Relaxed surfaces of Ta2Nb2C3 (C2/m)

Miller indices refer to the conventional cell with roughly a = 10.4 Å, b = 3.2 Å, c = 5.5 Å, beta = 100.1°. A slab's termination, or an adsorbate's site, needn't be the most stable one. Unless it was free, the lattice is the bulk crystal's, which may come from another functional.

A (31-1) slab (15 C, 10 Nb and 10 Ta atoms), relaxed in r2SCAN:
35
Lattice="6.2796 0 0 -3.1475 6.2679 0 0 0 23.8497" pbc="T T F"
C 0 0.017 7.369
C 3.116 3.115 7.41
C 0.027 3.173 7.39
Ta 1.482 1.634 7.615
Nb 4.771 1.64 7.615
Nb -1.646 4.637 7.59
Ta 1.644 4.664 7.611
Ta 0.023 0.002 9.738
C 1.562 1.57 9.7
Nb -0.031 3.147 9.665
C -1.603 4.734 9.702
C 1.571 4.677 9.695
Ta 3.112 3.152 9.763
Nb -0.021 6.25 9.76
C 3.119 0.034 11.925
Ta 1.582 1.562 11.92
C 3.133 3.143 11.925
Ta -1.596 4.724 11.929
Nb 1.581 4.747 11.856
C -3.133 6.252 11.925
Nb 4.685 1.539 11.994
Nb 0.007 0.036 14.09
Ta 3.111 0.016 14.112
C 1.59 1.551 14.147
Ta 3.154 3.134 14.087
C -1.576 4.715 14.149
C 4.695 1.608 14.155
Nb 0.017 3.139 14.184
Ta 4.622 1.622 16.239
Nb 1.495 4.645 16.235
Ta -1.496 4.652 16.235
Nb 1.633 1.649 16.259
C 3.15 3.171 16.439
C 3.134 0.001 16.481
C -0.04 3.113 16.46

A (001) slab (9 C, 6 Nb and 6 Ta atoms), relaxed in r2SCAN:
21
Lattice="3.1364 0 0 -1.5682 5.1926 0 0 0 29.6004" pbc="T T F"
Nb 1.568 4.265 7.601
C 0 2.907 8.066
Ta 1.568 1.529 8.799
C 0 0.049 9.422
Ta 0 3.837 10.138
C 1.568 2.388 10.739
Nb 0 1.011 11.406
Nb 1.568 3.233 12.805
C 0 1.9 13.484
Ta 1.568 0.47 14.177
C 1.568 4.246 14.8
Ta 0 2.831 15.424
C 1.568 1.4 16.116
Nb 0 0.067 16.795
Nb 1.568 2.289 18.194
C 0 0.912 18.862
Ta 0 4.656 19.462
C 1.568 3.251 20.178
Ta 0 1.771 20.801
C 1.568 0.393 21.535
Nb 1.568 4.228 22

A (101) slab (15 C, 10 Nb and 10 Ta atoms), relaxed in r2SCAN:
35
Lattice="3.1364 0 0 0 12.5338 0 0 0 23.855" pbc="T T F"
C 1.568 7.876 7.352
C 1.568 11.005 7.393
C 1.568 1.621 7.471
Nb 0 3.067 7.582
Nb 0 6.468 7.576
Ta 0 9.472 7.611
Ta 0 12.503 7.618
C 0 0.005 9.693
Ta 1.568 1.585 9.726
C 0 3.151 9.673
C 0 6.295 9.693
Nb 1.568 7.85 9.721
Ta 1.568 4.714 9.753
Nb 1.568 11.008 9.759
Ta 0 6.295 11.846
Nb 0 3.195 11.916
C 1.568 4.719 11.891
C 1.568 7.84 11.927
Nb 0 12.484 11.939
Ta 0 9.384 12.009
C 1.568 10.96 11.964
Ta 1.568 1.561 14.129
Nb 1.568 4.671 14.096
Nb 1.568 7.829 14.134
Ta 1.568 10.965 14.102
C 0 3.14 14.162
C 0 9.384 14.162
C 0 12.528 14.182
Ta 0 3.176 16.237
Ta 0 6.207 16.244
Nb 0 0.079 16.273
Nb 0 9.211 16.279
C 1.568 1.524 16.384
C 1.568 4.675 16.462
C 1.568 7.803 16.503

A (201) slab (12 C, 8 Nb and 8 Ta atoms), relaxed in r2SCAN:
28
Lattice="3.1364 0 0 -1.5682 8.1477 0 0 0 27.6528" pbc="T T F"
Nb 1.568 4.127 7.645
C 0 5.532 7.758
Ta 1.568 6.964 8.425
C 1.568 0.356 8.583
Ta 0 1.745 9.124
C 1.568 3.341 9.591
Nb 0 4.822 10.023
Nb 0 7.888 10.874
C 0 1.222 11.21
Ta 1.568 2.735 11.638
C 0 4.216 12.146
Ta 1.568 5.706 12.599
C 0 7.251 12.99
Nb 0 0.562 13.369
Nb 0 3.673 14.284
C 1.568 5.132 14.663
Ta 0 6.677 15.054
C 0 0.02 15.507
Ta 1.568 1.5 16.015
C 0 3.013 16.443
Nb 1.568 4.495 16.779
Nb 1.568 7.561 17.629
C 1.568 0.894 18.062
Ta 0 2.49 18.529
C 1.568 3.88 19.07
Ta 0 5.419 19.228
C 1.568 6.851 19.895
Nb 1.568 0.108 20.008
